Relaxed structures from a DFT study of benzene adsorbed on bare RuO2(110)

They can include metastable forms and reference structures, such as a clean host or a free molecule. Learned potentials proposed many of the starting structures, and made any amorphous part.

A slab (6 C, 6 H, 72 O and 36 Ru atoms, net moment 9.8 μB), relaxed in r2SCAN+rVV10 with the first 36 atoms held:
120
Lattice="11.253 0 0 -4.1649 10.4539 0 0 0 30" pbc="T T F"
O 0 0 5
O 8.683 1.742 5
O 6.114 3.484 5
O 3.544 5.227 5
O 0.975 6.969 5
O -1.594 8.711 5
O 2.367 0.725 6.229
Ru 4.341 0.871 6.229
Ru 9.967 0.871 6.229
O 6.316 1.017 6.229
O -0.202 2.467 6.229
Ru 1.772 2.613 6.229
Ru 7.398 2.613 6.229
O 3.747 2.759 6.229
O 8.481 4.21 6.229
Ru -0.797 4.356 6.229
Ru 4.829 4.356 6.229
O 1.177 4.501 6.229
O 5.911 5.952 6.229
Ru 2.26 6.098 6.229
Ru 7.886 6.098 6.229
O -1.392 6.244 6.229
O 3.342 7.694 6.229
Ru -0.31 7.84 6.229
Ru 5.316 7.84 6.229
O 7.29 7.986 6.229
O 0.773 9.436 6.229
Ru -2.879 9.582 6.229
Ru 2.747 9.582 6.229
O 4.721 9.728 6.229
O 0 0 7.457
O 8.683 1.742 7.457
O 6.114 3.484 7.457
O 3.544 5.227 7.457
O 0.975 6.969 7.457
O -1.594 8.711 7.457
O 4.34 0.859 8.115
O 1.775 2.603 8.106
O -0.798 4.346 8.102
O 7.878 6.094 8.102
O 5.305 7.838 8.106
O 2.737 9.576 8.115
Ru 3.069 1.721 9.348
Ru 0.489 3.477 9.325
Ru 9.168 5.223 9.333
Ru 6.594 6.968 9.324
Ru 4.007 8.715 9.349
Ru 5.628 0.001 9.367
O 1.968 0.138 9.392
O 6.708 1.594 9.369
Ru 8.683 1.738 9.405
O -0.592 1.88 9.385
O 4.139 3.329 9.376
Ru 6.111 3.483 9.405
O 8.087 3.629 9.379
O 1.569 5.069 9.36
Ru 3.537 5.217 9.414
O 5.51 5.372 9.385
O -1.005 6.816 9.367
Ru 0.973 6.959 9.398
O 2.945 7.106 9.392
O 7.673 8.56 9.36
Ru -1.604 8.706 9.398
O 0.377 8.854 9.396
O 5.105 10.304 9.376
Ru 7.082 10.444 9.414
O 4.335 0.877 10.598
O 1.789 2.616 10.57
O -0.796 4.353 10.571
O 7.884 6.099 10.57
O 5.313 7.857 10.57
O 2.755 9.578 10.598
O 8.707 1.748 11.323
O 6.111 3.509 11.323
O 0.959 6.878 11.306
O -1.672 8.664 11.307
O 3.526 5.174 11.369
O 7.047 10.418 11.369
O 6.346 1.06 12.343
Ru 1.786 2.574 12.425
Ru -0.791 4.319 12.424
Ru 7.85 6.09 12.424
Ru 5.275 7.838 12.425
O 0.702 9.333 12.382
O 2.347 0.714 12.544
O 3.339 7.671 12.543
Ru -0.366 7.757 12.459
Ru 4.388 0.764 12.596
O -0.185 2.455 12.613
Ru 7.408 2.627 12.614
O 8.498 4.234 12.593
O 5.894 5.963 12.614
Ru 2.289 6.066 12.608
O -1.43 6.188 12.588
Ru -2.92 9.598 12.608
Ru 2.631 9.586 12.596
Ru 9.926 0.857 12.68
O 3.746 2.66 12.71
Ru 4.832 4.31 12.68
O 1.18 4.467 12.666
O 7.258 7.976 12.665
O 4.629 9.691 12.71
O 11.201 0.027 13.776
O 8.664 1.788 13.79
O 6.165 3.483 13.791
O 3.589 5.188 13.776
O 0.847 7.101 13.894
O -1.425 8.642 13.894
C 3.949 0.114 14.707
C 5.208 0.691 14.715
C 2.189 8.937 14.708
C 2.259 10.321 14.715
H 7.363 0.369 14.918
H 5.328 1.75 14.919
C 0.892 8.174 14.853
C -0.444 9.081 14.853
H 3.085 0.717 14.97
H 3.068 8.357 14.971
H 0.925 7.694 15.839
H -0.903 8.934 15.839

A slab (6 C, 6 H, 72 O and 36 Ru atoms, net moment 10.2 μB), relaxed in r2SCAN+rVV10 with the first 36 atoms held:
120
Lattice="11.253 0 0 -4.1649 10.4539 0 0 0 30" pbc="T T F"
O 0 0 5
O 8.683 1.742 5
O 6.114 3.484 5
O 3.544 5.227 5
O 0.975 6.969 5
O -1.594 8.711 5
O 2.367 0.725 6.229
Ru 4.341 0.871 6.229
Ru 9.967 0.871 6.229
O 6.316 1.017 6.229
O -0.202 2.467 6.229
Ru 1.772 2.613 6.229
Ru 7.398 2.613 6.229
O 3.747 2.759 6.229
O 8.481 4.21 6.229
Ru -0.797 4.356 6.229
Ru 4.829 4.356 6.229
O 1.177 4.501 6.229
O 5.911 5.952 6.229
Ru 2.26 6.098 6.229
Ru 7.886 6.098 6.229
O -1.392 6.244 6.229
O 3.342 7.694 6.229
Ru -0.31 7.84 6.229
Ru 5.316 7.84 6.229
O 7.29 7.986 6.229
O 0.773 9.436 6.229
Ru -2.879 9.582 6.229
Ru 2.747 9.582 6.229
O 4.721 9.728 6.229
O 0 0 7.457
O 8.683 1.742 7.457
O 6.114 3.484 7.457
O 3.544 5.227 7.457
O 0.975 6.969 7.457
O -1.594 8.711 7.457
O 4.338 0.868 8.1
O 1.764 2.613 8.102
O -0.805 4.357 8.112
O 7.89 6.091 8.112
O 5.319 7.832 8.103
O 2.745 9.578 8.1
Ru 3.052 1.741 9.322
Ru 0.48 3.488 9.335
Ru 6.607 6.963 9.335
Ru 4.032 8.707 9.322
Ru 1.46 10.451 9.324
O 1.972 0.144 9.378
O 6.707 1.593 9.377
Ru 8.683 1.736 9.411
O -0.596 1.887 9.38
O 4.135 3.336 9.367
Ru 6.108 3.482 9.411
O 8.085 3.626 9.395
O 1.569 5.078 9.374
Ru 3.542 5.224 9.412
Ru 9.168 5.223 9.358
O 5.518 5.371 9.381
O -1.002 6.821 9.388
Ru 0.974 6.965 9.414
O 2.948 7.112 9.379
O 7.682 8.563 9.374
Ru -1.599 8.709 9.414
O 0.377 8.854 9.384
O 5.113 10.303 9.367
Ru 7.086 10.451 9.411
O 4.339 0.872 10.559
O 1.769 2.617 10.563
O -0.787 4.356 10.6
O 7.883 6.108 10.601
O 5.321 7.838 10.563
O 2.748 9.58 10.559
O 8.687 1.71 11.331
O 6.082 3.476 11.331
O 3.535 5.213 11.337
O 0.977 6.952 11.337
O -1.612 8.708 11.337
O 7.079 10.44 11.337
Ru 4.333 0.866 12.41
Ru 1.761 2.614 12.413
Ru 5.321 7.831 12.413
Ru 2.745 9.573 12.41
O 8.475 4.2 12.495
Ru -0.814 4.349 12.481
Ru 7.886 6.08 12.483
O 2.368 0.747 12.596
O 6.296 0.988 12.601
O -0.194 2.475 12.62
Ru 7.389 2.6 12.598
O 3.72 2.735 12.62
O 5.915 5.963 12.619
O -1.406 6.224 12.609
O 3.362 7.703 12.597
Ru -0.311 7.839 12.624
O 7.274 7.963 12.65
O 0.782 9.451 12.579
O 4.709 9.695 12.62
Ru 9.97 0.857 12.664
Ru 4.815 4.352 12.664
O 1.16 4.478 12.651
Ru 2.264 6.09 12.661
Ru -2.889 9.585 12.66
O 8.679 1.718 13.747
O 6.094 3.471 13.747
O -1.578 8.762 13.749
O 0.001 0.002 13.797
O 3.545 5.228 13.797
O 1.014 7.004 13.751
H 7.988 3.473 15.139
C 8.584 4.365 15.247
H -0.815 3.284 15.287
C -1.28 4.265 15.314
C 7.961 5.611 15.299
H 6.877 5.666 15.262
C -0.521 5.414 15.572
C -2.522 6.753 15.555
H -2.998 7.723 15.634
H 0.555 5.345 15.663
C -1.147 6.645 15.719
H -0.557 7.529 15.915

A slab (6 C, 6 H, 72 O and 36 Ru atoms, net moment 10.2 μB), relaxed in r2SCAN+rVV10 with the first 36 atoms held:
120
Lattice="11.253 0 0 -4.1649 10.4539 0 0 0 30" pbc="T T F"
O 0 0 5
O 8.683 1.742 5
O 6.114 3.484 5
O 3.544 5.227 5
O 0.975 6.969 5
O -1.594 8.711 5
O 2.367 0.725 6.229
Ru 4.341 0.871 6.229
Ru 9.967 0.871 6.229
O 6.316 1.017 6.229
O -0.202 2.467 6.229
Ru 1.772 2.613 6.229
Ru 7.398 2.613 6.229
O 3.747 2.759 6.229
O 8.481 4.21 6.229
Ru -0.797 4.356 6.229
Ru 4.829 4.356 6.229
O 1.177 4.501 6.229
O 5.911 5.952 6.229
Ru 2.26 6.098 6.229
Ru 7.886 6.098 6.229
O -1.392 6.244 6.229
O 3.342 7.694 6.229
Ru -0.31 7.84 6.229
Ru 5.316 7.84 6.229
O 7.29 7.986 6.229
O 0.773 9.436 6.229
Ru -2.879 9.582 6.229
Ru 2.747 9.582 6.229
O 4.721 9.728 6.229
O 0 0 7.457
O 8.683 1.742 7.457
O 6.114 3.484 7.457
O 3.544 5.227 7.457
O 0.975 6.969 7.457
O -1.594 8.711 7.457
O 4.35 0.871 8.102
O 1.776 2.616 8.1
O -0.796 4.36 8.1
O 7.883 6.106 8.102
O 5.311 7.847 8.112
O 2.754 9.581 8.112
Ru 3.061 1.743 9.321
Ru 0.489 3.488 9.324
Ru -2.083 5.231 9.322
Ru 6.595 6.975 9.335
Ru 1.469 10.45 9.336
Ru 0.005 0.002 9.411
O 1.979 0.148 9.367
O 6.71 1.598 9.381
Ru 8.683 1.748 9.411
O -0.593 1.891 9.377
O 4.142 3.34 9.378
Ru 6.116 3.487 9.412
O 8.089 3.636 9.368
O 1.572 5.085 9.384
Ru 3.547 5.229 9.414
O 5.52 5.375 9.374
O -1 6.826 9.379
Ru 0.975 6.973 9.414
O 2.95 7.118 9.388
O 7.684 8.567 9.38
Ru -1.594 8.714 9.412
Ru 4.033 8.715 9.358
O 0.38 8.86 9.374
O 5.116 10.312 9.395
O 4.345 0.867 10.563
O 1.775 2.613 10.559
O -0.799 4.358 10.559
O 7.881 6.1 10.563
O 5.319 7.83 10.6
O 2.736 9.582 10.602
O 0.031 0.009 11.331
O 8.68 1.775 11.331
O 6.122 3.498 11.337
O 3.561 5.231 11.337
O 0.971 6.986 11.336
O -1.587 8.725 11.337
Ru 4.352 0.871 12.413
Ru 1.78 2.618 12.41
Ru -0.797 4.366 12.41
Ru 7.88 6.108 12.413
Ru 5.315 7.858 12.48
Ru 2.763 9.589 12.483
O 4.727 9.738 12.495
O 2.393 0.749 12.62
Ru 9.977 0.885 12.598
O 6.307 1.01 12.619
O -0.183 2.497 12.601
O 3.745 2.737 12.597
O 8.493 4.244 12.619
O 1.167 4.487 12.579
Ru 2.26 6.099 12.624
O -1.414 6.235 12.596
O 3.355 7.714 12.609
O 7.286 7.976 12.621
O 0.787 9.46 12.65
Ru 7.396 2.628 12.663
Ru 4.838 4.354 12.662
O 5.926 5.976 12.651
Ru -0.317 7.848 12.66
Ru -2.867 9.586 12.665
O 0.019 0.013 13.748
O 8.688 1.766 13.746
O 0.933 6.934 13.749
O 6.112 3.483 13.797
O 3.526 5.178 13.751
O -1.598 8.71 13.797
H 9.38 0.007 15.136
C 4.606 9.578 15.245
H 6.93 0.23 15.254
C 5.212 8.325 15.318
H 6.295 8.255 15.294
C 3.217 9.697 15.293
C 4.423 7.196 15.577
H 1.363 8.645 15.628
C 2.44 8.561 15.551
H 4.885 6.221 15.672
C 3.048 7.323 15.721
H 2.444 6.449 15.918

A slab (6 C, 6 H, 72 O and 36 Ru atoms, net moment 3.2 μB), relaxed in rev-vdW-DF2 with the first 36 atoms held:
120
Lattice="11.316 0 0 -4.1882 10.5124 0 0 0 30.168" pbc="T T F"
O 0 0 5.028
O 8.732 1.752 5.028
O 6.148 3.503 5.028
O 3.564 5.256 5.028
O 0.981 7.008 5.028
O -1.603 8.76 5.028
O 2.38 0.729 6.264
Ru 4.365 0.876 6.264
Ru 10.023 0.876 6.264
O 6.351 1.023 6.264
O -0.203 2.481 6.264
Ru 1.782 2.628 6.264
Ru 7.439 2.628 6.264
O 3.768 2.775 6.264
O 8.528 4.234 6.264
Ru -0.802 4.38 6.264
Ru 4.856 4.38 6.264
O 1.184 4.526 6.264
O 5.944 5.985 6.264
Ru 2.273 6.132 6.264
Ru 7.93 6.132 6.264
O -1.4 6.279 6.264
O 3.361 7.737 6.264
Ru -0.312 7.884 6.264
Ru 5.346 7.884 6.264
O 7.331 8.031 6.264
O 0.777 9.489 6.264
Ru -2.895 9.636 6.264
Ru 2.762 9.636 6.264
O 4.747 9.783 6.264
O 0 0 7.499
O 8.732 1.752 7.499
O 6.148 3.503 7.499
O 3.564 5.256 7.499
O 0.981 7.008 7.499
O -1.603 8.76 7.499
O 4.367 0.865 8.172
O 1.781 2.616 8.162
O -0.806 4.369 8.158
O 7.922 6.124 8.158
O 5.335 7.878 8.162
O 2.753 9.633 8.172
Ru 5.659 0.001 9.409
O 1.977 0.131 9.438
O 6.749 1.609 9.427
Ru 3.079 1.734 9.392
Ru 8.734 1.744 9.448
O -0.599 1.879 9.436
O 4.162 3.354 9.421
Ru 0.489 3.498 9.373
Ru 6.141 3.503 9.448
O 8.124 3.637 9.438
O 1.579 5.106 9.405
Ru 9.218 5.249 9.378
O 5.533 5.395 9.436
O -1.006 6.861 9.413
Ru 0.977 6.999 9.437
Ru 6.633 7.005 9.373
O 2.955 7.141 9.439
O 7.724 8.613 9.404
Ru -1.611 8.754 9.436
Ru 4.036 8.758 9.392
O 0.375 8.897 9.441
O 5.14 10.363 9.42
Ru 3.554 5.247 9.459
Ru 7.124 10.5 9.459
O 4.353 0.879 10.635
O 1.791 2.63 10.605
O -0.801 4.379 10.602
O 7.929 6.132 10.602
O 5.346 7.894 10.605
O 2.77 9.625 10.635
O 8.765 1.718 11.371
O 6.108 3.52 11.372
O 3.53 5.202 11.418
O 0.975 6.924 11.361
O -1.681 8.724 11.359
O 7.09 10.46 11.417
O 6.37 1.049 12.445
Ru 1.772 2.593 12.485
Ru -0.816 4.338 12.479
Ru 7.896 6.103 12.479
Ru -0.366 7.806 12.513
Ru 5.318 7.862 12.485
O 0.709 9.39 12.457
O 2.357 0.728 12.593
Ru 4.381 0.778 12.631
O -0.196 2.467 12.625
Ru 7.431 2.613 12.631
O 8.522 4.223 12.57
O 5.929 5.986 12.623
O -1.442 6.217 12.602
O 3.369 7.713 12.592
Ru 2.666 9.613 12.63
Ru 9.969 0.849 12.713
O 3.735 2.677 12.733
Ru 4.851 4.319 12.711
O 1.163 4.482 12.683
Ru 2.285 6.106 12.669
O 7.298 7.994 12.684
Ru -2.923 9.637 12.67
O 4.669 9.715 12.734
O 11.292 0.001 13.774
O 8.708 1.757 13.821
O 6.163 3.483 13.818
O 3.575 5.234 13.779
O 0.836 7.133 13.966
O -1.435 8.671 13.969
C 3.968 0.102 14.775
C 5.232 0.68 14.777
C 2.192 8.978 14.774
C 2.262 10.366 14.777
C 0.892 8.218 14.925
C -0.446 9.125 14.926
H 7.396 0.364 14.98
H 3.099 0.709 15.045
H 5.357 1.748 14.98
H 3.078 8.395 15.044
H 0.929 7.732 15.919
H -0.908 8.98 15.921

A slab (6 C, 6 H, 72 O and 36 Ru atoms, net moment 6.9 μB), relaxed in vdW-DF2 with the first 36 atoms held:
120
Lattice="11.6063 0 0 -4.2956 10.7821 0 0 0 30.942" pbc="T T F"
O 0 0 5.157
O 8.956 1.797 5.157
O 6.306 3.593 5.157
O 3.655 5.391 5.157
O 1.006 7.188 5.157
O -1.644 8.985 5.157
O 2.441 0.748 6.425
Ru 4.477 0.898 6.425
Ru 10.28 0.898 6.425
O 6.514 1.049 6.425
O -0.208 2.545 6.425
Ru 1.828 2.695 6.425
Ru 7.63 2.695 6.425
O 3.865 2.846 6.425
O 8.747 4.342 6.425
Ru -0.822 4.493 6.425
Ru 4.981 4.493 6.425
O 1.214 4.642 6.425
O 6.097 6.139 6.425
Ru 2.331 6.29 6.425
Ru 8.134 6.29 6.425
O -1.436 6.44 6.425
O 3.447 7.936 6.425
Ru -0.32 8.086 6.425
Ru 5.483 8.086 6.425
O 7.519 8.237 6.425
O 0.797 9.732 6.425
Ru -2.969 9.883 6.425
Ru 2.833 9.883 6.425
O 4.869 10.034 6.425
O 0 0 7.691
O 8.956 1.797 7.691
O 6.306 3.593 7.691
O 3.655 5.391 7.691
O 1.006 7.188 7.691
O -1.644 8.985 7.691
O 4.478 0.892 8.377
O 1.825 2.691 8.37
O -0.826 4.487 8.368
O 8.131 6.284 8.368
O 5.48 8.082 8.37
O 2.828 9.881 8.377
Ru 5.805 0.002 9.64
Ru 3.154 1.79 9.627
Ru 0.501 3.593 9.62
Ru 9.456 5.387 9.623
Ru 6.808 7.186 9.619
Ru 4.152 8.983 9.627
O 2.033 0.143 9.678
O 6.922 1.65 9.672
Ru 8.957 1.793 9.699
O -0.616 1.938 9.681
O 4.269 3.444 9.668
Ru 6.302 3.593 9.699
O 8.337 3.736 9.681
O 1.62 5.24 9.66
Ru 3.65 5.387 9.698
O 5.684 5.536 9.68
O -1.03 7.038 9.668
Ru 1.005 7.183 9.688
O 3.036 7.332 9.678
O 7.925 8.835 9.66
Ru -1.649 8.983 9.688
O 0.388 9.13 9.684
O 5.276 10.631 9.668
Ru 7.31 10.775 9.698
O 4.469 0.915 10.898
O 1.831 2.701 10.885
O -0.822 4.494 10.889
O 8.135 6.29 10.889
O 5.488 8.091 10.885
O 2.852 9.882 10.898
O 8.957 1.778 11.676
O 6.289 3.588 11.676
O 3.648 5.355 11.704
O 1.01 7.136 11.668
O -1.694 8.971 11.668
O 7.281 10.762 11.703
Ru 1.812 2.69 12.807
Ru -0.831 4.48 12.809
Ru 8.126 6.277 12.809
Ru 5.484 8.069 12.807
O 0.775 9.7 12.8
O 2.417 0.755 12.92
Ru 4.465 0.858 12.859
O 6.498 1.024 12.903
O -1.454 6.413 12.943
O 3.463 7.915 12.919
Ru -0.338 8.059 12.859
Ru 2.801 9.856 12.859
O -0.202 2.563 12.986
Ru 7.615 2.672 12.998
O 3.825 2.791 13.03
O 8.752 4.348 12.96
O 1.195 4.636 13.005
O 6.112 6.152 12.986
Ru 2.376 6.264 12.997
O 7.521 8.217 13.004
Ru -3.01 9.916 12.997
O 4.833 9.977 13.031
Ru 10.253 0.885 13.062
Ru 4.98 4.461 13.062
O 11.578 0.021 14.171
O 8.932 1.776 14.174
O 6.296 3.563 14.175
O 3.686 5.372 14.171
O 0.869 7.369 14.36
O -1.425 8.925 14.359
C 4.068 0.013 15.396
C 0.865 8.381 15.419
C 2.163 9.174 15.397
C -0.484 9.296 15.419
H 3.178 0.626 15.49
C 5.307 0.576 15.474
H 3.061 8.575 15.491
C 2.227 10.534 15.474
H 7.475 0.256 15.584
H 5.424 1.648 15.584
H 0.853 7.82 16.361
H -1.001 9.079 16.361

A slab (72 O and 36 Ru atoms, net moment 5.6 μB), relaxed in rev-vdW-DF2 with the first 36 atoms held:
108
Lattice="11.316 0 0 -4.1882 10.5124 0 0 0 30.168" pbc="T T F"
O 0 0 5.028
O 8.732 1.752 5.028
O 6.148 3.503 5.028
O 3.564 5.256 5.028
O 0.981 7.008 5.028
O -1.603 8.76 5.028
O 2.38 0.729 6.264
Ru 4.365 0.876 6.264
Ru 10.023 0.876 6.264
O 6.351 1.023 6.264
O -0.203 2.481 6.264
Ru 1.782 2.628 6.264
Ru 7.439 2.628 6.264
O 3.768 2.775 6.264
O 8.528 4.234 6.264
Ru -0.802 4.38 6.264
Ru 4.856 4.38 6.264
O 1.184 4.526 6.264
O 5.944 5.985 6.264
Ru 2.273 6.132 6.264
Ru 7.93 6.132 6.264
O -1.4 6.279 6.264
O 3.361 7.737 6.264
Ru -0.312 7.884 6.264
Ru 5.346 7.884 6.264
O 7.331 8.031 6.264
O 0.777 9.489 6.264
Ru -2.895 9.636 6.264
Ru 2.762 9.636 6.264
O 4.747 9.783 6.264
O 0 0 7.499
O 8.732 1.752 7.499
O 6.148 3.503 7.499
O 3.564 5.256 7.499
O 0.981 7.008 7.499
O -1.603 8.76 7.499
O 4.366 0.875 8.158
O 1.782 2.627 8.158
O -0.802 4.38 8.158
O 7.93 6.132 8.158
O 5.346 7.884 8.158
O 2.762 9.636 8.158
Ru 5.658 0 9.373
O 1.98 0.139 9.431
O 6.752 1.613 9.43
Ru 3.074 1.752 9.373
O -0.604 1.891 9.431
O 4.168 3.365 9.43
Ru 0.49 3.504 9.373
O 8.128 3.643 9.431
O 1.584 5.117 9.43
Ru -2.094 5.256 9.373
O 5.544 5.395 9.431
O -1 6.869 9.43
Ru 6.638 7.008 9.373
O 2.96 7.147 9.431
O 7.732 8.621 9.43
Ru 4.054 8.76 9.373
O 0.376 8.899 9.431
O 5.148 10.373 9.43
Ru 0 0 9.457
Ru 8.732 1.752 9.457
Ru 6.148 3.504 9.457
Ru 3.564 5.256 9.457
Ru 0.98 7.008 9.457
Ru -1.604 8.76 9.457
O 4.366 0.876 10.601
O 1.782 2.628 10.601
O -0.802 4.38 10.601
O 7.93 6.132 10.601
O 5.346 7.884 10.601
O 2.762 9.636 10.601
O 8.732 1.751 11.39
O 6.147 3.503 11.39
O 3.563 5.255 11.391
O 0.98 7.007 11.39
O -1.605 8.759 11.39
O -4.188 10.511 11.39
Ru 4.366 0.875 12.478
Ru 1.782 2.627 12.479
Ru -0.802 4.379 12.478
Ru 7.929 6.131 12.478
Ru 5.345 7.883 12.479
Ru 2.761 9.635 12.478
O 2.396 0.752 12.627
O 6.335 0.998 12.628
O -0.188 2.504 12.627
O 3.751 2.75 12.627
O 8.544 4.256 12.626
O 1.167 4.502 12.628
O 5.96 6.008 12.627
O -1.417 6.254 12.627
O 3.376 7.76 12.627
O 7.315 8.006 12.628
O 0.792 9.512 12.627
O 4.731 9.758 12.627
Ru 10.023 0.875 12.7
Ru 7.44 2.627 12.7
Ru 4.855 4.379 12.7
Ru 2.271 6.131 12.7
Ru -0.313 7.883 12.701
Ru -2.896 9.635 12.7
O 0 -0.001 13.792
O 8.731 1.752 13.793
O 6.148 3.503 13.792
O 3.564 5.255 13.793
O 0.978 7.008 13.793
O -1.603 8.758 13.793
